Relaxed structures from a DFT study of O3 adsorbed on Ru(0001) precovered with 9.8 O per nm²

They can include metastable forms and reference structures, such as a clean host or a free molecule. Learned potentials proposed many of the starting structures, and made any amorphous part.

A slab (O13Ru64), relaxed in rev-vdW-DF2 with the first 32 atoms held:
77
Lattice="10.8425 0 0 -5.4212 9.3898 0 0 0 22.5" pbc="T T F"
Ru 0 1.565 6
Ru 2.711 1.565 6
Ru 5.421 1.565 6
Ru 8.132 1.565 6
Ru -1.355 3.912 6
Ru 1.355 3.912 6
Ru 4.066 3.912 6
Ru 6.777 3.912 6
Ru -2.711 6.26 6
Ru 0 6.26 6
Ru 2.711 6.26 6
Ru 5.421 6.26 6
Ru -4.066 8.607 6
Ru -1.355 8.607 6
Ru 1.355 8.607 6
Ru 4.066 8.607 6
Ru 1.355 0.783 8.138
Ru 4.066 0.783 8.138
Ru 6.777 0.783 8.138
Ru 9.487 0.783 8.138
Ru 0 3.13 8.138
Ru 2.711 3.13 8.138
Ru 5.421 3.13 8.138
Ru 8.132 3.13 8.138
Ru -1.355 5.477 8.138
Ru 1.355 5.477 8.138
Ru 4.066 5.477 8.138
Ru 6.777 5.477 8.138
Ru -2.711 7.825 8.138
Ru 0 7.825 8.138
Ru 2.711 7.825 8.138
Ru 5.421 7.825 8.138
Ru -1.353 3.917 10.234
Ru 4.058 3.918 10.234
Ru -2.706 6.258 10.24
Ru 5.414 6.255 10.24
Ru 8.15 1.55 10.259
Ru -0.016 1.557 10.261
Ru 2.72 1.557 10.258
Ru 5.401 1.551 10.261
Ru 1.351 3.896 10.292
Ru 6.77 3.915 10.339
Ru -0.01 6.258 10.286
Ru 2.72 6.255 10.283
Ru -4.071 8.604 10.329
Ru -1.365 8.613 10.256
Ru 1.349 8.612 10.297
Ru 4.068 8.618 10.26
Ru 1.357 0.77 12.418
Ru 6.777 0.817 12.383
Ru 0.014 3.144 12.413
Ru 2.692 3.147 12.414
Ru 5.427 3.142 12.431
Ru 8.12 3.139 12.426
Ru -1.348 5.447 12.393
Ru 4.053 5.445 12.393
Ru 1.358 5.477 12.358
Ru 6.776 5.47 12.399
Ru -2.709 7.814 12.412
Ru 2.632 7.783 12.447
Ru 5.415 7.812 12.413
Ru 4.062 0.751 12.473
Ru 9.487 0.753 12.475
Ru 0.071 7.783 12.454
O -2.707 6.239 13.639
O 5.413 6.237 13.638
O 4.036 8.528 13.648
O 0.046 1.562 13.66
O 2.667 1.566 13.66
O 5.459 1.564 13.657
O 8.094 1.566 13.661
O -1.317 3.937 13.664
O 4.023 3.938 13.669
O -1.33 8.528 13.652
O 1.355 7.769 14.107
O 1.352 5.428 14.329
O 1.362 6.629 15.019

A slab (O13Ru64), relaxed in rev-vdW-DF2 with the first 32 atoms held:
77
Lattice="10.8425 0 0 -5.4212 9.3898 0 0 0 22.5" pbc="T T F"
Ru 0 1.565 6
Ru 2.711 1.565 6
Ru 5.421 1.565 6
Ru 8.132 1.565 6
Ru -1.355 3.912 6
Ru 1.355 3.912 6
Ru 4.066 3.912 6
Ru 6.777 3.912 6
Ru -2.711 6.26 6
Ru 0 6.26 6
Ru 2.711 6.26 6
Ru 5.421 6.26 6
Ru -4.066 8.607 6
Ru -1.355 8.607 6
Ru 1.355 8.607 6
Ru 4.066 8.607 6
Ru 1.355 0.783 8.138
Ru 4.066 0.783 8.138
Ru 6.777 0.783 8.138
Ru 9.487 0.783 8.138
Ru 0 3.13 8.138
Ru 2.711 3.13 8.138
Ru 5.421 3.13 8.138
Ru 8.132 3.13 8.138
Ru -1.355 5.477 8.138
Ru 1.355 5.477 8.138
Ru 4.066 5.477 8.138
Ru 6.777 5.477 8.138
Ru -2.711 7.825 8.138
Ru 0 7.825 8.138
Ru 2.711 7.825 8.138
Ru 5.421 7.825 8.138
Ru -4.075 8.61 10.237
Ru -1.357 8.588 10.25
Ru 0.007 1.573 10.278
Ru 2.68 1.574 10.276
Ru 5.452 1.578 10.277
Ru 8.107 1.577 10.282
Ru -1.355 3.889 10.264
Ru 1.34 3.902 10.259
Ru 4.077 3.912 10.251
Ru 6.777 3.893 10.277
Ru -2.706 6.273 10.256
Ru -0.001 6.267 10.272
Ru 2.707 6.279 10.258
Ru 5.408 6.284 10.29
Ru 1.375 8.625 10.262
Ru 4.065 8.603 10.279
Ru 4.049 0.81 12.301
Ru 6.752 5.505 12.34
Ru 1.404 0.781 12.417
Ru 2.711 3.095 12.415
Ru 1.359 5.474 12.413
Ru 4.087 5.5 12.417
Ru -1.347 5.594 12.411
Ru -2.644 7.765 12.405
Ru -0.093 7.78 12.408
Ru 5.47 7.776 12.425
Ru 6.731 0.806 12.543
Ru 9.497 0.786 12.498
Ru 0.025 3.145 12.474
Ru 5.417 3.105 12.507
Ru 8.139 3.167 12.491
Ru 2.705 7.806 12.472
O 4.049 3.92 13.647
O -1.334 4.041 13.643
O 1.256 8.541 13.645
O -3.967 8.566 13.64
O 0.084 1.554 13.674
O 8.141 1.575 13.711
O 1.384 3.922 13.658
O 6.77 4.083 13.662
O 2.71 6.239 13.657
O 4.121 8.541 13.664
O -1.365 7.063 13.808
O 5.598 1.684 14.116
O 4.383 1.016 14.246

A slab (O13Ru64), relaxed in rev-vdW-DF2 with the first 32 atoms held:
77
Lattice="10.8425 0 0 -5.4212 9.3898 0 0 0 22.5" pbc="T T F"
Ru 0 1.565 6
Ru 2.711 1.565 6
Ru 5.421 1.565 6
Ru 8.132 1.565 6
Ru -1.355 3.912 6
Ru 1.355 3.912 6
Ru 4.066 3.912 6
Ru 6.777 3.912 6
Ru -2.711 6.26 6
Ru 0 6.26 6
Ru 2.711 6.26 6
Ru 5.421 6.26 6
Ru -4.066 8.607 6
Ru -1.355 8.607 6
Ru 1.355 8.607 6
Ru 4.066 8.607 6
Ru 1.355 0.783 8.138
Ru 4.066 0.783 8.138
Ru 6.777 0.783 8.138
Ru 9.487 0.783 8.138
Ru 0 3.13 8.138
Ru 2.711 3.13 8.138
Ru 5.421 3.13 8.138
Ru 8.132 3.13 8.138
Ru -1.355 5.477 8.138
Ru 1.355 5.477 8.138
Ru 4.066 5.477 8.138
Ru 6.777 5.477 8.138
Ru -2.711 7.825 8.138
Ru 0 7.825 8.138
Ru 2.711 7.825 8.138
Ru 5.421 7.825 8.138
Ru -4.076 8.62 10.231
Ru -1.35 8.588 10.247
Ru 1.371 8.63 10.243
Ru 0.015 1.577 10.256
Ru 2.681 1.575 10.273
Ru 5.453 1.571 10.276
Ru 8.102 1.575 10.271
Ru -1.355 3.89 10.27
Ru 1.339 3.901 10.252
Ru 4.076 3.923 10.272
Ru 6.777 3.892 10.272
Ru -2.713 6.267 10.282
Ru 0.004 6.263 10.281
Ru 2.717 6.265 10.261
Ru 5.415 6.274 10.252
Ru 4.065 8.6 10.329
Ru 4.049 0.807 12.298
Ru 1.384 0.783 12.392
Ru 9.5 0.75 12.417
Ru 2.708 3.09 12.414
Ru 1.364 5.47 12.417
Ru 6.778 5.484 12.406
Ru -1.349 5.6 12.421
Ru -2.619 7.785 12.411
Ru -0.085 7.773 12.412
Ru 2.707 7.829 12.422
Ru 5.436 7.831 12.415
Ru 6.754 0.787 12.522
Ru 0.029 3.142 12.47
Ru 5.424 3.074 12.514
Ru 8.14 3.163 12.478
Ru 4.073 5.522 12.488
O -1.328 4.034 13.638
O 1.299 8.541 13.633
O -3.974 8.61 13.62
O 0.038 1.5 13.654
O 8.196 1.515 13.675
O 1.388 3.916 13.669
O 4.031 3.868 13.654
O 6.799 3.98 13.681
O 2.678 6.312 13.677
O 5.478 6.318 13.683
O -1.354 7.067 13.817
O 5.617 1.645 14.112
O 4.407 0.972 14.244

A slab (O13Ru64), relaxed in rev-vdW-DF2 with the first 32 atoms held:
77
Lattice="10.8425 0 0 -5.4212 9.3898 0 0 0 22.5" pbc="T T F"
Ru 0 1.565 6
Ru 2.711 1.565 6
Ru 5.421 1.565 6
Ru 8.132 1.565 6
Ru -1.355 3.912 6
Ru 1.355 3.912 6
Ru 4.066 3.912 6
Ru 6.777 3.912 6
Ru -2.711 6.26 6
Ru 0 6.26 6
Ru 2.711 6.26 6
Ru 5.421 6.26 6
Ru -4.066 8.607 6
Ru -1.355 8.607 6
Ru 1.355 8.607 6
Ru 4.066 8.607 6
Ru 1.355 0.783 8.138
Ru 4.066 0.783 8.138
Ru 6.777 0.783 8.138
Ru 9.487 0.783 8.138
Ru 0 3.13 8.138
Ru 2.711 3.13 8.138
Ru 5.421 3.13 8.138
Ru 8.132 3.13 8.138
Ru -1.355 5.477 8.138
Ru 1.355 5.477 8.138
Ru 4.066 5.477 8.138
Ru 6.777 5.477 8.138
Ru -2.711 7.825 8.138
Ru 0 7.825 8.138
Ru 2.711 7.825 8.138
Ru 5.421 7.825 8.138
Ru -1.353 3.923 10.234
Ru 1.364 3.894 10.246
Ru 0.003 1.564 10.287
Ru 2.706 1.573 10.255
Ru 5.42 1.559 10.281
Ru 8.125 1.567 10.252
Ru 4.062 3.93 10.25
Ru 6.779 3.912 10.322
Ru -2.702 6.266 10.254
Ru -0.027 6.277 10.268
Ru 2.738 6.271 10.268
Ru 5.397 6.263 10.267
Ru -4.069 8.602 10.268
Ru -1.365 8.608 10.271
Ru 1.363 8.621 10.271
Ru 4.06 8.594 10.261
Ru 0.047 3.123 12.345
Ru 1.338 5.472 12.291
Ru 1.325 0.841 12.423
Ru 9.524 0.788 12.408
Ru 2.645 3.131 12.417
Ru 5.446 3.147 12.429
Ru 8.147 3.132 12.407
Ru 6.801 5.436 12.416
Ru -1.325 5.488 12.4
Ru -0.002 7.784 12.421
Ru 4.06 0.782 12.526
Ru 6.783 0.817 12.489
Ru 4.032 5.48 12.507
Ru -2.682 7.805 12.485
Ru 2.702 7.775 12.518
Ru 5.424 7.85 12.469
O -1.223 3.897 13.615
O 4.037 3.881 13.643
O 2.601 1.629 13.698
O 5.458 1.644 13.701
O 8.205 1.619 13.666
O -2.676 6.167 13.674
O 5.476 6.208 13.652
O -1.313 8.54 13.703
O 1.318 8.565 13.665
O -4.069 8.672 13.655
O 4.083 8.666 13.683
O 2.899 6.34 14.105
O 1.697 5.654 14.245

A slab (O13Ru64), relaxed in rev-vdW-DF2 with the first 32 atoms held:
77
Lattice="10.8425 0 0 -5.4212 9.3898 0 0 0 25" pbc="T T F"
Ru 0 1.565 6
Ru 2.711 1.565 6
Ru 5.421 1.565 6
Ru 8.132 1.565 6
Ru -1.355 3.912 6
Ru 1.355 3.912 6
Ru 4.066 3.912 6
Ru 6.777 3.912 6
Ru -2.711 6.26 6
Ru 0 6.26 6
Ru 2.711 6.26 6
Ru 5.421 6.26 6
Ru -4.066 8.607 6
Ru -1.355 8.607 6
Ru 1.355 8.607 6
Ru 4.066 8.607 6
Ru 1.355 0.783 8.138
Ru 4.066 0.783 8.138
Ru 6.777 0.783 8.138
Ru 9.487 0.783 8.138
Ru 0 3.13 8.138
Ru 2.711 3.13 8.138
Ru 5.421 3.13 8.138
Ru 8.132 3.13 8.138
Ru -1.355 5.477 8.138
Ru 1.355 5.477 8.138
Ru 4.066 5.477 8.138
Ru 6.777 5.477 8.138
Ru -2.711 7.825 8.138
Ru 0 7.825 8.138
Ru 2.711 7.825 8.138
Ru 5.421 7.825 8.138
Ru 2.701 1.563 10.237
Ru 5.426 1.563 10.244
Ru -1.358 3.908 10.247
Ru 1.349 3.914 10.236
Ru 2.708 6.268 10.244
Ru -4.071 8.614 10.248
Ru 1.359 8.612 10.246
Ru 0 1.566 10.303
Ru 8.12 1.563 10.307
Ru 4.064 3.915 10.337
Ru 6.781 3.919 10.261
Ru 0.005 6.248 10.308
Ru -2.717 6.259 10.267
Ru 5.428 6.265 10.262
Ru -1.371 8.619 10.312
Ru 4.056 8.603 10.306
Ru 1.324 0.779 12.415
Ru 4.047 0.792 12.396
Ru 6.796 0.772 12.417
Ru 9.486 0.781 12.361
Ru -0.016 3.112 12.411
Ru 2.701 3.126 12.411
Ru 5.425 3.138 12.419
Ru 8.137 3.086 12.434
Ru -1.326 5.517 12.437
Ru 1.354 5.459 12.396
Ru 4.076 5.477 12.424
Ru -2.663 7.829 12.44
Ru -0.043 7.799 12.381
Ru 2.709 7.845 12.416
Ru 5.384 7.855 12.435
Ru 6.761 5.468 12.511
O 5.419 1.55 13.637
O 2.699 6.266 13.639
O 1.288 8.567 13.633
O 2.693 1.56 13.655
O 6.772 3.842 13.693
O -1.343 3.877 13.652
O 1.344 3.902 13.655
O -2.63 6.304 13.696
O 5.36 6.293 13.693
O -4.09 8.634 13.655
O 9.742 1.242 15.809
O 9.617 0.731 16.989
O 3.615 8.994 17.097
